Relaxed structures: amorphous In66Al22Zn12 oxide

A learned potential made each cell by melting and quenching, and DFT then relaxed it at 0 K.

A cell of the glass, with its volume free (Al9In27O59Zn5), relaxed in r2SCAN+rVV10:
100
Lattice="10.8301 0 0 0 10.8301 0 0 0 10.8301" pbc="T T T"
In 8.803 0.026 0.122
O 4.474 10.723 0.14
Zn 10.357 5.535 0.307
O 4.527 7.643 0.392
In 3.712 5.683 0.53
In 6.945 3.721 0.691
In 0.816 8.192 0.759
O 2.556 1.907 1.046
O 1.009 4.377 0.988
In 6.546 7.329 0.99
Al 5.904 10.269 1.028
O 10.354 9.85 1.06
Zn 0.666 2.462 1.324
O 5.362 2.469 1.297
Zn 2.883 10.771 1.425
O 5.666 5.36 1.456
O 2.371 6.626 1.744
O 7.243 0.176 1.964
O 10.528 6.709 2.021
O 5.575 8.972 2.276
O 1.992 9.261 2.276
Al 1.236 5.411 2.581
In 3.682 2.692 2.693
O 7.718 3.646 2.673
O 0.238 1.46 2.839
O 7.598 6.926 2.759
In 3.666 8.012 2.834
O 3.921 0.64 3.017
In 0.034 10.262 3.012
In 6.81 1.822 3.223
Al 9.297 7.245 3.192
O 2.698 4.397 3.29
O 0.03 4.48 3.541
O 9.226 8.999 3.454
In 6.337 5.164 3.578
In 7.195 9.377 3.591
In 10.036 2.663 4.117
O 5.284 3.172 4.053
O 4.621 6.529 4.162
O 8.551 1.24 4.337
O 1.311 6.557 4.26
O 6.135 0.174 4.624
Al 4.335 10.825 4.557
O 3.752 9.166 4.736
O 1.031 10.077 4.809
O 9.48 6.676 4.856
Al 10.707 5.436 5.03
In 2.968 5.404 5.159
O 6.777 8.445 5.402
O 6.99 5.045 5.56
In 1.554 8.265 5.561
O 9.576 4.044 5.666
O 3.825 1.069 5.85
O 0.527 1.936 5.794
In 4.846 7.895 6.048
In 7.858 0.379 6.082
In 5.006 2.76 6.106
Al 0.533 0.244 6.151
In 7.876 6.858 6.261
O 1.015 5.119 6.413
O 7.001 2.505 6.502
O 2.961 7.098 6.534
O 9.77 10.422 6.529
Al 8.086 3.972 6.612
O 3.922 4.357 6.72
In 0.126 3.331 7.204
O 0.322 7.994 7.249
O 1.545 10.571 7.501
O 8.461 5.361 7.703
O 5.817 6.937 7.661
O 8.423 8.212 7.708
In 3.512 0.434 7.79
Al 9.872 9.127 7.765
O 7.12 10.773 7.93
O 8.987 2.756 7.951
O 4.566 9.404 8.024
In 1.136 6.325 8.267
O 4.938 1.902 8.414
In 4.688 5.273 8.415
In 7.022 1.918 8.612
In 6.732 8.793 8.705
O 0.465 4.278 8.992
O 2.346 1.685 9.18
O 3.069 6.476 9.245
O 9.878 10.071 9.245
O 6.42 4.278 9.29
Al 7.77 5.482 9.28
In 0.847 0.223 9.543
In 3.596 8.513 9.605
Zn 9.532 3.035 9.814
Zn 1.84 3.501 10.045
O 0.232 6.95 10.046
O 7.249 6.982 9.958
O 3.724 4.065 10.093
In 4.19 1.965 10.422
O 2.003 9.524 10.363
O 7.776 1.896 10.534
O 10.533 1.636 10.647
O 8.711 4.672 10.592
O 7.027 9.53 10.693

A cell of the glass, with its volume free (Al9In27O59Zn5), relaxed in r2SCAN+rVV10:
100
Lattice="10.7911 0 0 0 10.7911 0 0 0 10.7911" pbc="T T T"
Al 3.625 1.392 0.019
O 5.325 8.424 0.003
O 10.19 10.036 0.028
Al 8.118 4.074 0.128
In 0.943 8.645 0.349
O 5.231 0.962 0.686
O 3.751 3.095 0.736
Al 3.934 9.2 0.67
O 1.879 1.396 0.838
O 2.779 7.867 0.901
Al 2.064 3.322 1.014
O 7.333 5.501 1.021
O 9.768 4.44 1.07
O 1.764 5.162 1.227
O 8.167 8.254 1.262
O 7.421 2.848 1.363
In 5.524 3.914 1.442
In 6.247 7.221 1.365
Zn 9.082 6.425 1.543
O 4.626 5.786 1.688
Al 2.98 6.351 1.767
O 10.051 1.102 2.023
In 9.133 9.833 2.29
O 4.04 9.882 2.265
O 0.435 9.297 2.443
O 7.393 0.285 2.798
In 1.28 0.817 2.823
In 5.195 0.754 2.776
O 1.731 3.034 2.805
In 8.509 2.221 2.923
In 0.403 4.655 2.903
O 10.038 6.421 3.272
O 5.958 7.786 3.325
O 5.242 2.753 3.36
O 2.629 6.931 3.416
O 9.776 3.518 3.961
In 4.195 8.797 4.016
O 7.284 4.692 4.138
In 0.661 7.947 4.054
O 2.963 0.936 4.158
O 8.711 9.44 4.406
In 3.235 2.957 4.65
In 5.937 6.176 4.61
O 5.535 10.525 4.649
Al 7.402 10.644 4.649
O 2.259 9.193 4.678
O 0.448 0.681 4.785
O 1.364 5.145 4.771
O 4.146 4.84 4.851
O 7.934 1.627 4.956
In 9.108 5.435 5.047
Al 2.907 6.102 5
In 6.446 3.136 5.238
O 4.454 7.31 5.505
Al 1.951 10.725 5.492
In 10.232 2.258 5.616
O 10.279 7.311 5.793
O 7.55 6.579 6.092
O 4.764 2.468 6.237
In 8.486 8.45 6.324
O 1.557 2.936 6.399
O 7.21 10.134 6.456
O 9.752 4.078 6.592
Zn 0.881 4.822 6.631
O 2.322 6.69 6.608
In 5.12 0.316 6.685
O 3.057 0.454 6.82
O 1.012 9.796 6.819
O 7.086 3.813 7.217
O 9.575 1.17 7.351
In 4.077 7.171 7.588
In 0.654 7.646 7.551
Al 10.607 10.601 7.792
Zn 7.874 0.444 7.909
O 4.596 9.181 7.911
O 9.686 9.094 8.049
In 7.183 5.765 8.143
Zn 8.808 3.286 8.157
O 5.072 5.511 8.225
O 6.159 1.278 8.297
In 1.851 2.464 8.343
In 5.264 3.27 8.293
O 0.615 5.686 8.305
In 2.666 10.073 8.476
O 7.407 7.736 8.674
O 0.888 0.67 8.925
O 3.67 2.067 9.12
O 1.763 8.35 9.155
Zn 6.076 9.141 9.177
O 8.698 4.923 9.384
O 7.561 10.342 9.695
O 8.875 2.347 9.968
In 8.808 8.603 10.004
O 6.361 3.572 10.111
O 1.04 3.29 10.176
In 0.01 5.19 10.156
In 6.923 1.44 10.429
O 3.272 10.42 10.41
In 10.616 1.353 10.72
O 10.294 7.152 10.789

A cell of the glass, with its volume free (Al9In27O59Zn5), relaxed in r2SCAN+rVV10:
100
Lattice="10.8701 0 0 0 10.8701 0 0 0 10.8701" pbc="T T T"
O 2.546 5.341 0.043
O 0.819 3.006 0.137
O 2.856 0.101 0.372
Zn 9.449 5.622 0.352
O 5.436 8.257 0.523
O 8.957 1.956 0.635
Al 7.488 2.914 0.721
O 8.717 10.009 0.847
In 6.677 6.502 1.042
O 8.046 4.591 1.144
In 1.604 6.857 1.222
O 3.852 2.6 1.253
O 5.48 0.106 1.36
In 4.085 4.665 1.443
In 1.929 1.704 1.527
In 3.868 9.458 1.614
O 10.545 6.522 1.749
In 9.419 8.234 1.669
O 0.409 0.407 1.969
O 6.674 2.684 2.242
In 9.256 0.579 2.45
Zn 6.548 9.619 2.445
O 5.623 5.582 2.608
O 7.523 7.818 2.576
O 2.232 8.403 2.573
In 4.959 1.663 2.827
O 2.576 5.568 2.795
O 3.181 0.241 3.191
O 1.402 2.791 3.253
In 8.019 3.883 3.343
O 10.122 9.295 3.336
O 4.932 9.065 3.504
In 1.277 10.109 3.491
O 7.66 10.744 3.513
O 9.364 2.374 3.609
Al 2.358 4.111 3.808
O 4.03 3.538 3.901
Zn 2.511 7.251 4.117
O 8.867 5.51 4.474
In 7.737 7.288 4.509
O 5.307 0.797 4.647
In 5.124 5.19 4.566
Al 4.145 10.212 4.656
In 0.123 2.352 4.858
O 0.701 7.549 4.949
O 6.704 3.777 5.037
O 0.145 0.241 5.119
O 1.492 4.525 5.272
O 2.55 9.67 5.36
In 7.005 10.514 5.447
O 3.689 6.496 5.485
In 10.165 9.139 5.457
In 10.726 5.792 5.669
O 6.447 6.329 5.811
O 8.165 8.817 5.799
In 5.578 2.341 6.14
O 5.173 9.574 6.222
O 9.99 3.692 6.35
In 7.96 4.779 6.554
O 7.338 1.231 6.672
Zn 1.954 8.224 6.719
Zn 1.301 10.837 6.743
O 1.275 1.981 6.878
O 3.908 3.477 6.874
In 5.105 7.528 6.898
O 4.196 1.002 6.964
In 2.664 5.13 6.999
O 9.25 6.352 7.124
O 1.199 6.529 7.404
O 0.229 9.163 7.353
Al 2.986 2.057 7.741
Al 0.086 3.059 7.695
O 6.812 3.611 7.828
Al 4.193 10.272 7.758
O 3.49 8.565 7.982
O 4.208 5.826 8.214
O 2.499 0.118 8.336
O 1.454 3.908 8.43
In 7.746 1.655 8.616
In 10.467 7.233 8.593
O 6.092 7.642 8.721
O 9.727 2.56 8.872
In 5.149 4.094 8.998
O 8.248 10.476 9.117
O 5.29 10.519 9.167
O 3.743 2.555 9.311
In 4.228 7.235 9.777
O 10.785 5.576 9.909
In 6.784 9.154 9.899
In 1.658 9.894 9.886
O 0.008 0.422 10.046
Al 1.273 4.457 10.089
O 10.682 8.686 10.105
O 6.505 2.429 10.203
Al 9.597 10.117 10.183
In 4.66 1.129 10.53
Al 10.35 2.027 10.46
O 5.297 5.366 10.71
O 8.276 7.317 10.811
O 2.652 8.199 10.784

A cell of the glass, with its volume free (Al9In27O59Zn5), relaxed in r2SCAN+rVV10:
100
Lattice="10.7416 0 0 0 10.7416 0 0 0 10.7416" pbc="T T T"
O 6.823 6.032 0.133
O 0.11 0.14 0.377
In 4.518 2.164 0.446
In 1.833 3.887 0.431
O 3.004 10.073 0.359
O 10.519 5.74 0.51
O 10.617 3.284 0.706
O 1.737 7.417 0.798
In 9.272 1.508 0.893
Al 1.72 0.41 0.975
O 5.619 3.925 0.999
O 2.49 1.991 1.064
Al 7.407 4.522 1.139
In 6.415 7.797 1.175
O 3.209 5.144 1.393
In 9.797 7.248 1.717
O 7.803 0.407 1.914
O 7.918 2.982 2.025
O 5.197 1.174 2.104
O 8.51 5.453 2.426
O 8.116 8.045 2.474
O 5.658 9.089 2.576
In 3.992 10.261 2.647
O 1.915 0.083 2.723
In 2.022 6.633 2.712
Al 6.829 1.752 2.778
In 9.892 3.935 2.819
O 5.909 6.267 2.849
O 10.434 1.876 2.871
In 4.654 4.487 2.938
O 0.306 7.797 3.269
O 3.007 8.462 3.341
Zn 1.583 1.932 3.417
O 0.937 4.864 3.374
In 7.691 9.804 3.509
O 5.835 3.003 3.838
O 3.072 2.994 4.017
In 4.802 7.624 4.021
O 3.501 5.836 4.127
In 7.733 6.516 4.225
In 1.009 9.588 4.186
O 7.513 1.162 4.411
O 9.517 9.94 4.734
In 9.654 1.365 4.767
O 4.507 10.557 4.785
O 9.256 3.514 4.944
O 6.828 8.42 4.927
In 4.367 1.824 5.132
In 2.115 4.601 5.108
O 1.015 1.039 5.157
In 7.19 3.258 5.503
O 6.555 5.283 5.529
O 9.333 6.397 5.632
O 4.462 7.731 6.103
O 1.268 8.974 6.123
Zn 10.617 7.648 6.186
In 5.604 9.575 6.272
O 5.806 2.158 6.58
Zn 8.817 10.093 6.609
In 9.882 4.696 6.745
O 1.456 6.262 6.677
O 1.073 3.782 6.78
O 3.559 4.375 6.784
In 5.151 5.89 6.934
O 9.659 1.154 7.048
O 3.282 1.433 7.149
In 1.087 1.681 7.172
In 2.673 7.994 7.253
O 8.136 3.522 7.482
O 7.106 10.079 7.537
O 9.797 8.885 7.79
Al 2.23 5.138 7.878
In 4.571 2.891 8.053
O 6.671 7.032 8.118
O 4.139 9.45 8.109
Al 8.985 2.186 8.352
O 3.571 6.34 8.448
Al 3.45 0.274 8.545
O 5.592 4.571 8.66
O 9.487 5.81 8.655
O 1.68 0.365 8.758
O 10.398 3.09 8.823
In 7.506 5.095 8.88
In 8.403 7.912 8.964
Zn 5.433 8.258 9.073
O 1.711 8.195 9.23
In 0.183 9.773 9.344
Zn 6.812 0.092 9.366
O 4.884 1.05 9.408
O 1.281 5.239 9.418
O 8.357 1.195 9.662
O 3.466 3.547 9.795
Al 10.072 4.401 10.045
Al 0.703 6.84 10.161
O 6.956 8.992 10.153
O 8.349 4.018 10.429
In 4.568 5.44 10.384
O 10.013 8.076 10.388
O 4.471 7.62 10.71
Al 2.878 8.384 10.661

A cell of the glass, with its volume free (Al9In27O59Zn5), relaxed in r2SCAN+rVV10:
100
Lattice="10.8126 0 0 0 10.8126 0 0 0 10.8126" pbc="T T T"
O 3.505 2.469 0.097
In 8.647 4.223 0.064
O 0.012 7.058 0.075
Zn 9.766 1.296 0.216
Al 5.12 1.837 0.34
O 10.735 4.316 0.273
O 2.53 5.655 0.372
In 6.053 6.539 0.355
In 1.911 1.164 0.552
In 0.446 9.196 0.642
In 4.289 9.37 0.58
O 6.191 8.512 1.026
Zn 2.79 3.922 1.207
O 9.145 8.489 1.247
O 0.084 0.291 1.425
O 9.137 2.672 1.419
O 7.707 0.032 1.613
O 4.758 6.022 1.809
O 1.259 2.802 1.872
O 5.219 1.529 2.073
Al 10.579 3.896 2.097
In 7.307 1.978 2.237
O 9.143 5.153 2.151
In 2.723 6.829 2.282
O 1.106 8.175 2.33
In 10.206 6.969 2.374
O 3.763 8.76 2.487
O 2.524 0.487 2.642
In 7.606 9.001 2.593
O 6.625 3.949 2.699
O 0.874 5.327 2.703
Al 5.163 4.863 3.045
O 3.627 3.985 3.055
In 0.577 1.329 3.277
Al 2.986 9.883 3.573
In 3.951 1.961 3.662
In 7.953 5.214 3.836
O 8.482 7.31 3.809
O 10.297 3.097 3.862
O 7.29 1.49 4.261
In 1.829 4.477 4.367
O 5.918 5.735 4.366
O 2.816 6.364 4.389
O 10.545 10.713 4.512
O 2.065 2.321 4.683
O 3.924 0.128 4.801
O 1.995 9.108 4.803
O 7.276 9.488 4.803
In 8.63 0.308 5.297
O 4.567 8.151 5.372
O 4.683 2.986 5.51
Al 2.846 7.719 5.521
O 10.653 7.73 5.57
Al 0.358 9.43 5.618
Al 5.367 6.638 5.706
In 6.785 2.752 5.794
O 8.209 4.475 5.761
In 5.506 10.063 5.807
In 10.065 3.294 6.031
O 0.638 4.81 6.017
In 8.566 7.941 5.967
In 2.286 1.074 6.315
O 8.642 1.886 6.71
O 4.343 5.673 6.736
O 9.456 9.785 6.68
O 6.731 7.109 6.777
Al 4.497 3.934 7.011
O 1.214 10.178 7.018
O 6.224 0.916 7.128
O 0.536 2.009 7.138
In 0.404 6.485 7.182
O 2.319 7.558 7.23
O 6.175 3.705 7.633
O 4.578 9.572 7.646
O 9.198 6.792 7.83
In 7.51 5.385 8.035
In 10.378 0.304 8.249
O 3.011 0.904 8.235
O 3.252 3.797 8.212
Zn 4.859 0.567 8.461
In 5.7 8.09 8.51
In 2.48 9.392 8.556
In 7.455 2.134 8.654
Zn 1.791 2.66 8.68
O 8.678 3.835 8.821
O 1.262 5.593 8.826
In 3.34 5.937 8.783
O 5.517 6.058 9.184
O 7.41 8.871 9.29
O 10.751 9.31 9.385
O 8.654 0.673 9.548
O 3.834 8.011 9.706
O 0.584 1.587 9.778
In 9.161 7.824 9.793
O 7.891 6.087 10.346
O 5.294 0.207 10.367
Al 0.878 5.62 10.515
O 6.611 2.644 10.628
Zn 7.312 10.29 10.611
O 2.391 10.014 10.672
